Relaxed structures: amorphous Zr71Au19Cu10

A learned potential made each cell by melting and quenching, and DFT then relaxed it at 0 K.

A cell of the glass, with its volume free (Au18Cu10Zr69), relaxed in r2SCAN:
97
Lattice="12.6716 0 0 0 12.6716 0 0 0 12.6716" pbc="T T T"
Au 1.46 1.684 0.164
Zr 3.468 5.999 0.18
Au 9.55 4.509 0.314
Zr 8.768 7.833 0.302
Zr 5.928 10.238 0.425
Zr 6.732 4.224 0.509
Zr 3.953 2.761 0.723
Zr 9.074 1.383 0.793
Au 0.912 4.512 0.966
Zr 11.479 6.4 1.061
Zr 0.203 9.464 1.085
Zr 9.968 10.507 1.348
Zr 12.086 0.209 1.38
Zr 3.094 9.143 1.511
Zr 5.697 7.185 1.624
Cu 1.39 7.064 1.81
Au 4.657 12.241 1.91
Zr 6.387 1.779 2.375
Cu 3.028 4.717 2.528
Cu 8.448 3.434 2.598
Zr 8.471 5.949 2.618
Zr 11.067 3.001 2.681
Zr 7.821 8.941 2.815
Zr 7.572 11.897 2.78
Zr 1.338 2.417 3.008
Cu 10.041 0.106 3.155
Zr 2.143 11.786 3.242
Zr 5.64 4.464 3.429
Au 12.045 10.722 3.423
Zr 5.12 9.784 3.53
Au 3.945 1.97 3.633
Zr 10.822 7.894 3.574
Zr 0.529 5.569 3.813
Zr 3.563 7.023 3.889
Cu 9.584 10.408 4.173
Zr 1.111 8.627 4.372
Zr 12.224 0.662 4.618
Zr 8.308 1.864 4.692
Zr 10.29 4.788 4.83
Zr 6.495 7.114 4.758
Zr 5.155 12.45 4.872
Au 2.722 4.062 5.082
Au 7.667 4.564 5.671
Zr 7.375 10.082 5.698
Zr 2.346 1.089 5.931
Au 9.694 12.347 5.873
Zr 9.019 7.508 6.03
Cu 10.593 2.279 6.077
Zr 0.223 3.436 6.149
Zr 3.478 10.109 6.072
Au 0.95 11.185 6.052
Zr 5.508 2.574 6.161
Au 4.852 5.375 6.232
Zr 11.868 6.811 6.334
Zr 11.26 9.752 6.265
Zr 2.397 6.71 6.566
Cu 5.046 7.926 6.861
Au 7.057 12.572 6.946
Zr 11.86 0.206 7.655
Zr 4.396 0.147 7.753
Zr 8.807 1.861 7.878
Zr 9.824 4.964 8.017
Zr 3.414 3.692 8.083
Zr 6.67 5.081 8.288
Au 7.469 7.8 8.348
Zr 5.75 10.069 8.347
Zr 9.191 10.827 8.318
Cu 3.344 8.858 8.431
Zr 0.691 8.585 8.51
Au 1.446 1.804 8.567
Zr 0.683 5.414 8.646
Zr 10.319 7.974 8.805
Zr 2.197 11.441 8.918
Au 6.029 2.255 8.988
Zr 11.543 2.759 9.161
Cu 11.822 10.694 9.187
Zr 3.495 6.381 9.514
Zr 7.236 12.508 9.876
Zr 3.479 1.289 10.498
Zr 8.522 3.071 10.546
Zr 10.093 0.388 10.564
Au 4.811 11.424 10.629
Zr 0.248 0.117 10.741
Zr 11.242 5.721 10.725
Zr 8.314 6.044 10.745
Zr 7.82 9.449 10.71
Zr 5.093 4.089 10.851
Zr 1.987 3.973 10.963
Au 1.027 10.017 11.148
Zr 3.656 8.938 11.19
Au 5.849 7.108 11.402
Zr 10.956 9.263 11.356
Zr 1.051 7.073 11.488
Zr 11.582 2.756 12.199
Zr 6.171 1.024 12.272
Cu 8.184 11.618 12.405
Zr 2.681 11.864 12.634

A cell of the glass, with its volume free (Au20Cu10Zr73), relaxed in r2SCAN:
103
Lattice="12.913 0 0 0 12.913 0 0 0 12.913" pbc="T T T"
Zr 6.516 5.711 0.144
Zr 9.897 0.347 0.217
Zr 3.779 7.442 0.257
Zr 12.123 8.406 0.271
Zr 7.232 10.86 0.407
Zr 1.642 1.185 0.575
Zr 11.394 2.776 0.671
Cu 6.351 8.344 0.88
Zr 8.628 3.486 1.168
Zr 0.061 5.609 1.198
Au 10.119 5.805 1.166
Zr 2.053 11.269 1.632
Zr 7.236 0.691 1.892
Cu 3.536 2.24 2.238
Zr 5.76 3.488 2.174
Zr 3.192 5.024 2.298
Zr 9.967 11.026 2.264
Zr 12.319 0.324 2.494
Au 0.927 3.114 2.536
Zr 1.437 8.189 2.458
Zr 4.549 9.347 2.602
Zr 4.684 12.511 2.648
Cu 12.57 10.131 2.724
Au 5.548 6.655 2.776
Zr 8.228 8.551 2.998
Zr 9.79 1.314 3.117
Zr 11.218 7.373 3.172
Zr 8.136 5.621 3.327
Au 6.929 10.873 3.353
Zr 11.145 3.928 3.452
Zr 2.129 0.546 3.742
Au 0.698 5.779 3.927
Au 7.77 2.944 4.179
Zr 2.529 10.253 4.558
Zr 3.171 7.026 4.7
Au 10.629 9.625 4.66
Zr 7.582 0.197 4.989
Zr 5.062 1.687 4.958
Au 12.828 1.905 4.988
Zr 2.475 3.536 4.954
Zr 12.858 11.488 4.97
Zr 5.473 4.841 5.075
Au 10.252 12.358 5.162
Zr 6.157 7.89 5.392
Zr 0.246 8.36 5.546
Zr 5.015 11.059 5.512
Zr 9.37 7.327 5.721
Cu 8.666 4.719 5.871
Zr 10.195 2.469 6.024
Zr 11.699 5.351 5.984
Zr 8.18 10.244 6.152
Zr 2.65 0.504 6.538
Au 1.557 5.276 6.838
Au 3.361 8.979 6.981
Au 12.206 0.169 7.184
Zr 7.362 2.601 7.285
Zr 4.281 3.223 7.373
Zr 4.087 6.322 7.515
Zr 6.152 12.677 7.463
Zr 12.908 2.966 7.647
Zr 11.262 10.058 7.564
Zr 6.898 5.781 7.746
Cu 11.409 7.351 7.697
Zr 9.175 12.797 7.716
Zr 1.366 10.91 7.832
Zr 5.945 9.033 8.2
Au 8.733 7.86 8.341
Cu 4.006 11.293 8.326
Zr 1.186 7.712 8.354
Zr 9.936 4.726 8.453
Au 10.516 1.961 8.919
Au 1.506 0.98 8.993
Au 12.665 5.396 9.156
Zr 4.348 1.008 9.501
Zr 8.792 10.331 9.48
Zr 2.309 4.111 9.564
Cu 7.147 1.068 9.668
Zr 11.809 12.22 9.783
Zr 5.899 3.781 9.902
Zr 3.41 9.169 10.168
Zr 10.854 7.649 10.33
Zr 0.092 9.613 10.276
Zr 5.967 11.432 10.346
Zr 4.537 6.319 10.484
Cu 9.245 12.8 10.468
Zr 8.241 5.863 10.584
Zr 12.468 1.854 11.013
Zr 9.058 2.684 11.071
Zr 6.601 8.541 11.12
Zr 2.218 11.962 11.106
Cu 2.577 1.908 11.198
Zr 1.446 6.627 11.352
Zr 11.155 4.995 11.507
Cu 7.376 0.325 11.975
Zr 10.2 10.447 12.035
Au 1.014 3.823 12.236
Au 6.462 2.705 12.404
Zr 3.819 4.106 12.391
Zr 4.741 0.497 12.65
Au 1.781 9.374 12.552
Au 4.48 10.422 12.745
Zr 12.571 11.687 12.807
Zr 8.948 7.953 12.905

A cell of the glass, with its volume free (Au18Cu10Zr69), relaxed in r2SCAN:
97
Lattice="12.66 0 0 0 12.66 0 0 0 12.66" pbc="T T T"
Au 4.736 10.456 0.104
Zr 2.669 2.416 0.228
Zr 8.05 6.162 0.523
Au 5.218 7.593 0.463
Zr 2.254 11.653 0.628
Zr 10.042 8.401 0.709
Zr 5.338 4.256 0.824
Zr 2.68 5.884 0.833
Au 11.14 12.01 0.93
Zr 8.174 12.369 1.019
Zr 10.537 4.254 1.152
Zr 12.623 1.537 1.663
Zr 7.019 9.435 1.68
Zr 0.554 8.495 1.845
Au 9.205 2.031 2.189
Zr 0.689 4.365 2.218
Zr 3.449 9.1 2.405
Zr 6.148 1.827 2.533
Zr 3.004 1.136 2.631
Cu 3.474 3.95 2.725
Zr 5.321 11.726 2.685
Zr 7.81 4.539 2.858
Zr 5.238 6.457 2.999
Zr 10.445 10.104 2.986
Au 0.538 11.44 2.951
Zr 11.019 6.636 3.179
Au 8.276 7.589 3.17
Zr 10.569 0.357 3.855
Zr 1.832 6.616 3.985
Zr 8.006 11.603 4.14
Zr 11.337 3.338 4.199
Zr 5.563 9.26 4.492
Zr 2.882 11.358 4.555
Zr 5.488 3.845 4.685
Zr 12.653 8.977 4.729
Zr 0.74 0.94 4.905
Cu 3.638 1.675 4.941
Zr 8.178 2.217 4.982
Zr 2.127 3.823 5.066
Cu 2.936 8.776 5.247
Au 9.36 5.184 5.261
Zr 7.003 6.579 5.479
Zr 9.361 8.617 5.565
Zr 5.695 0.253 5.68
Zr 12.061 5.982 5.98
Zr 4.185 6.457 6.185
Cu 10.967 1.336 6.297
Zr 11.097 11.158 6.28
Au 7.085 10.385 6.617
Au 0.177 3.234 6.894
Au 1.415 10.965 6.865
Zr 8.525 0.209 7.126
Au 4.113 3.23 7.084
Zr 1.195 8.163 7.214
Zr 4.316 10.17 7.268
Zr 10.061 3.562 7.415
Cu 1.834 5.453 7.358
Zr 3.256 0.62 7.458
Cu 6.543 1.885 7.628
Au 11.157 8.379 7.635
Zr 6.517 4.615 7.704
Zr 0.289 0.513 8.029
Zr 9.196 6.43 8.042
Zr 6.405 7.725 8.205
Cu 3.903 5.098 8.769
Zr 8.654 10.098 8.77
Zr 3.246 7.74 8.905
Zr 5.626 12.204 9.04
Zr 1.964 3.168 9.116
Zr 12.201 5.648 9.059
Au 10.366 0.188 9.203
Zr 11.957 10.583 9.253
Au 8.284 3.1 9.433
Au 11.765 2.699 9.57
Zr 2.436 10.887 9.808
Zr 5.302 2.735 9.996
Au 0.603 8.221 10.023
Zr 5.088 9.397 10.231
Au 7.514 5.651 10.251
Zr 7.746 0.629 10.435
Au 3.095 0.863 10.439
Zr 10.337 8.05 10.445
Cu 1.901 5.899 10.566
Zr 10.089 4.82 10.947
Zr 4.943 6.212 10.86
Zr 0.366 0.376 11.179
Cu 3.372 4.169 11.189
Zr 7.522 8.353 11.281
Zr 9.701 10.94 11.42
Cu 6.985 11.022 11.528
Zr 10.29 1.62 11.834
Zr 0.297 3.752 11.899
Zr 2.619 8.478 11.988
Zr 12.535 10.064 12.171
Zr 5.212 0.574 12.344
Zr 7.675 3.059 12.405
Zr 12.347 6.58 12.378

A cell of the glass, with its volume free (Au20Cu10Zr73), relaxed in r2SCAN:
103
Lattice="12.915 0 0 0 12.915 0 0 0 12.915" pbc="T T T"
Zr 11.596 4.681 0.031
Zr 5.416 0.886 0.222
Zr 10.065 2.135 0.214
Zr 10.866 9.866 0.173
Zr 12.025 12.854 0.21
Zr 0.071 7.507 0.423
Zr 8.137 4.908 0.508
Cu 8.362 7.691 0.744
Au 5.268 3.603 0.797
Zr 5.919 8.783 0.757
Zr 8.541 12.488 0.774
Zr 3.595 11.028 0.955
Zr 2.601 4.529 1.425
Zr 2.943 7.742 1.444
Zr 0.733 10.246 1.355
Au 10.481 6.659 1.608
Zr 12.858 2.507 2.047
Zr 5.577 6.17 2.044
Au 8.638 9.941 2.232
Cu 1.023 12.668 2.186
Zr 7.481 2.004 2.326
Zr 6.039 11.687 2.372
Zr 3.289 1.153 2.471
Zr 10.107 4.212 2.848
Zr 11.271 11.515 2.939
Zr 10.277 1.134 3.088
Zr 11.687 8.556 3.051
Zr 0.211 5.591 3.195
Zr 8.247 7.371 3.495
Au 7.291 4.51 3.661
Zr 4.859 8.969 3.704
Zr 4.648 3.549 3.826
Au 3.106 6.074 3.855
Zr 3.084 11.533 3.906
Zr 1.708 8.631 4.017
Au 1.844 3.252 4.06
Au 5.741 1.005 4.299
Zr 8.23 12.096 4.272
Zr 0.646 0.415 4.576
Cu 7.206 9.553 4.826
Zr 11.639 3.207 4.949
Au 9.841 9.693 4.947
Zr 11.077 6.654 5.188
Zr 5.702 6.373 5.288
Zr 8.604 2.167 5.384
Zr 12.658 10.466 5.518
Au 5.451 11.376 5.512
Zr 10.876 0.118 6.032
Zr 3.467 1.236 5.987
Zr 8.862 4.975 5.986
Au 3.453 7.595 6.268
Zr 5.715 3.536 6.543
Zr 2.912 4.69 6.546
Zr 2.616 10.313 6.513
Au 0.838 2.291 6.614
Au 0.042 4.981 6.552
Zr 8.204 7.65 6.626
Zr 0.643 7.689 6.762
Zr 6.567 0.581 7.117
Zr 5.642 9.128 7.233
Zr 8.499 10.997 7.327
Zr 10.883 9.051 7.567
Zr 10.867 3.067 7.757
Zr 1.125 12.768 7.923
Cu 0.367 10.034 8.212
Zr 4.446 11.885 8.168
Zr 7.796 3.079 8.32
Zr 10.914 6.235 8.278
Zr 5.84 6.149 8.402
Au 9.251 0.74 8.501
Au 11.348 11.704 8.504
Cu 1.022 5.831 8.808
Zr 4.258 1.904 8.891
Cu 8.403 5.652 8.984
Zr 1.193 3.127 9.146
Zr 3.085 7.472 9.12
Zr 8.341 8.471 9.218
Au 2.558 10.225 9.42
Au 3.531 4.667 9.501
Au 6.878 11.064 9.521
Zr 11.741 1.335 10.236
Au 11.975 4.598 10.18
Zr 12.9 8.01 10.198
Cu 10.652 9.587 10.282
Zr 6.813 0.741 10.431
Cu 1.52 0.845 10.377
Zr 5.275 9.095 10.592
Zr 9.248 3.833 10.743
Zr 6.108 3.861 10.832
Zr 0.182 11.211 10.924
Zr 9.842 12.098 10.898
Zr 3.749 12.273 10.931
Zr 7.167 6.786 11.281
Zr 10.115 7.071 11.55
Zr 1.486 5.609 11.562
Zr 3.166 2.777 11.775
Zr 2.504 8.856 11.856
Zr 4.379 6.191 12.044
Zr 8.083 9.853 12.003
Au 0.404 2.672 12.173
Cu 5.938 11.354 12.325
Cu 7.556 2.315 12.522
Au 2.056 0.341 12.867

A cell of the glass, with its volume free (Au18Cu10Zr69), relaxed in r2SCAN:
97
Lattice="12.6461 0 0 0 12.6461 0 0 0 12.6461" pbc="T T T"
Zr 3.798 9.018 0.044
Zr 6.262 6.848 0.173
Zr 12.426 5.51 0.256
Zr 9.077 11.361 0.317
Zr 3.084 6.165 0.378
Zr 7.168 1.029 0.635
Zr 6.176 10.795 0.626
Zr 5.219 3.891 0.91
Zr 9.562 3.775 1.093
Zr 12.185 12.218 1.104
Au 4.477 1.032 1.423
Zr 0.83 8.441 1.45
Zr 8.301 8.871 1.693
Zr 2.153 3.571 1.761
Au 9.985 1.013 1.87
Cu 7.463 5.116 1.961
Zr 3.081 11.23 1.964
Zr 10.779 6.85 2.332
Au 1.397 1.098 2.609
Zr 5.221 8.811 2.655
Zr 10.807 10.017 2.718
Zr 11.797 3.363 2.942
Au 1.065 5.857 2.904
Zr 7.151 2.464 2.976
Cu 2.794 7.867 3.016
Zr 4.152 5.526 3.253
Zr 8.325 11.978 3.403
Au 0.713 10.856 3.537
Zr 7.359 7.09 3.731
Zr 5.328 11.866 3.83
Zr 4.259 2.37 3.907
Cu 9.482 2.135 4.114
Cu 0.171 8.235 4.139
Zr 9.413 4.939 4.189
Zr 11.657 0.349 4.344
Zr 1.549 3.337 4.83
Zr 3.079 9.787 4.815
Zr 6.349 4.46 4.876
Zr 2.46 0.017 4.986
Zr 10.105 8.18 5.109
Zr 7.236 9.77 5.225
Zr 11.996 5.732 5.279
Zr 2.055 6.825 5.563
Zr 5.03 7.644 5.59
Au 10.071 10.943 5.631
Zr 6.691 1.23 5.744
Zr 11.22 2.875 6.035
Cu 9.385 0.774 6.101
Zr 0.092 10.072 6.321
Au 8.438 3.379 6.396
Zr 3.887 4.662 6.459
Zr 7.993 6.429 6.506
Au 0.767 1.31 6.786
Zr 4.952 11.297 7.005
Zr 3.766 1.832 7.084
Zr 0.903 4.261 7.536
Zr 8.219 11.526 7.746
Au 2.058 11.626 7.681
Zr 2.952 8.848 7.822
Zr 10.392 5.31 7.912
Zr 11.289 12.492 7.885
Au 5.59 6.305 8.045
Zr 0.141 7.431 7.968
Zr 6.922 8.842 8.02
Zr 9.973 8.837 8.161
Zr 6.329 3.581 8.328
Cu 6.161 0.769 8.375
Zr 8.872 1.939 8.745
Au 2.796 6.227 8.708
Au 11.671 2.57 8.978
Cu 3.233 3.546 9.051
Cu 3.965 0.179 9.288
Zr 1.51 1.394 9.553
Zr 12.434 10.037 9.575
Au 5.594 10.679 9.743
Zr 7.914 6.321 9.835
Zr 4.901 8.009 10.197
Au 9.983 11.422 10.172
Zr 0.817 4.809 10.288
Zr 2.794 10.735 10.276
Zr 11.168 6.968 10.38
Zr 4.885 5.054 10.646
Zr 7.343 12.601 10.661
Zr 4.934 1.998 10.836
Zr 10.28 4.199 10.756
Zr 1.584 7.791 10.9
Zr 8.042 9.282 10.923
Cu 12.447 12.451 10.951
Zr 7.456 3.58 11.437
Zr 10.137 1.299 11.55
Au 2.696 3.383 11.743
Cu 4.545 12.143 11.771
Au 1.059 10.452 12.291
Zr 2.137 0.642 12.404
Au 12.491 2.656 12.413
Zr 10.926 9.059 12.447
Au 9.182 6.459 12.495

A cell of the glass, with its volume free (Au20Cu10Zr73), relaxed in r2SCAN:
103
Lattice="12.9257 0 0 0 12.9257 0 0 0 12.9257" pbc="T T T"
Au 9.057 4.909 0.163
Zr 7.365 10.778 0.417
Zr 0.189 6.249 0.637
Zr 9.724 0.596 0.717
Zr 7.279 2.782 0.71
Au 11.856 11.53 0.657
Zr 1.551 3.583 0.766
Au 1.868 11.475 0.753
Cu 5.454 0.851 0.856
Zr 11.307 3.438 1.344
Zr 2.217 8.751 1.284
Au 2.973 1.244 1.403
Zr 8.294 7.857 1.36
Au 11.431 8.503 1.545
Zr 4.57 11.058 1.633
Zr 0.191 0.835 1.704
Zr 4.541 3.991 2.117
Zr 5.161 7.361 2.096
Zr 9.555 10.754 2.284
Au 7.29 5.187 2.409
Zr 7.424 0.015 2.547
Zr 2.494 5.965 2.572
Zr 10.23 5.766 2.663
Cu 0.056 4.919 3.052
Zr 12.912 10.59 3.146
Zr 8.835 2.769 3.347
Zr 6.806 9.489 3.388
Zr 5.002 1.348 3.571
Zr 2.581 12.338 3.64
Zr 0.331 7.665 3.691
Zr 10.367 0.4 3.807
Zr 2.065 2.882 3.831
Zr 3.276 9.305 3.997
Zr 10.086 8.693 4.178
Au 0.191 0.544 4.471
Zr 11.74 3.197 4.576
Zr 7.785 6.826 4.654
Zr 6.443 3.947 4.802
Zr 5.296 11.521 4.76
Zr 4.29 6.326 4.899
Au 8.308 11.333 4.859
Au 11.396 6.076 5.181
Au 11.168 11.205 5.429
Cu 9.231 4.496 5.463
Zr 1.137 5.243 5.689
Zr 7.18 0.986 5.802
Cu 9.744 2.102 6.032
Au 5.608 8.514 6.028
Au 1.741 8.405 6.098
Zr 1.135 11.308 6.176
Zr 3.878 0.669 6.371
Zr 3.755 3.827 6.368
Zr 11.82 8.828 6.592
Cu 11.787 0.754 6.687
Zr 1.234 2.128 6.66
Zr 8.511 9.156 6.825
Cu 6.64 11.073 7.125
Zr 9.596 6.483 7.247
Zr 9.319 12.396 7.246
Zr 6.38 5.766 7.31
Zr 3.893 10.274 7.512
Au 5.868 2.684 7.692
Zr 11.771 3.912 7.659
Zr 3.141 6.765 7.803
Au 12.778 6.653 7.88
Zr 8.581 3.612 7.966
Cu 10.45 1.656 8.484
Au 1.576 4.383 8.505
Zr 11.801 11.358 8.538
Zr 5.474 12.78 8.85
Zr 1.058 9.439 8.866
Zr 2.382 12.401 8.942
Zr 5.96 8.331 8.971
Au 7.992 1.026 9.065
Zr 0.067 1.422 9.343
Zr 3.373 2.364 9.347
Zr 10.868 8.554 9.528
Zr 8.033 10.664 9.616
Au 10.687 5.493 9.662
Zr 4.679 5.375 9.948
Zr 7.995 5.929 10.016
Cu 3.409 7.797 10.161
Zr 6.541 3.155 10.425
Zr 0.795 6.736 10.445
Zr 10.212 12.755 10.525
Cu 2.166 4.284 11.04
Au 5.63 11.01 11.044
Zr 9.437 2.858 11.098
Zr 3.007 10.102 11.06
Zr 12.475 4.057 11.248
Zr 0.532 12 11.215
Au 8.089 8.309 11.332
Cu 1.719 1.769 11.584
Zr 7.293 0.436 11.74
Zr 3.803 0.108 11.761
Zr 12.903 9.173 11.982
Au 12.009 1.524 12.127
Zr 10.694 6.913 12.108
Zr 9.95 10.114 12.094
Zr 4.361 3.134 12.248
Zr 5.462 8.441 12.256
Zr 6.225 5.567 12.643
Zr 3.21 6.326 12.62
